Relaxed structures from a DFT study of gaseous Hf(NEtMe); name: (ethylmethylamido)hafnium

They can include metastable forms and fragments. An ion may have rearranged or come apart. Learned potentials proposed many of the starting structures.

The neutral form of Hf(NEtMe) (3 C, 8 H, 1 Hf and 1 N atoms, doublet), relaxed in ωB97X-D3(BJ):
13
pbc="F F F"
Hf -1.332 -1.515 -2.022
C 1.316 0.903 -0.188
C 0.772 -0.524 -0.166
N -0.664 -0.62 -0.379
C -1.511 -0.085 0.667
H 2.411 0.903 -0.065
H 0.891 1.512 0.625
H 1.072 1.393 -1.144
H 1.269 -1.111 -0.965
H 1.044 -1.022 0.786
H -2.57 -0.283 0.425
H -1.401 1.008 0.783
H -1.298 -0.559 1.643

The cation of Hf(NEtMe) (3 C, 8 H, 1 Hf and 1 N atoms, charge +1, singlet), relaxed in ωB97X-D3(BJ):
13
pbc="F F F"
Hf -0.446 1.938 -1.36
C -1.293 -1.161 -0.731
C -0.159 -0.705 0.175
N 0.233 0.684 -0.094
C 1.324 1.204 0.743
H -1.005 -1.126 -1.796
H -2.203 -0.554 -0.582
H -1.561 -2.203 -0.505
H -0.454 -0.776 1.235
H 0.731 -1.343 0.037
H 2.237 0.607 0.594
H 1.033 1.184 1.804
H 1.562 2.251 0.48
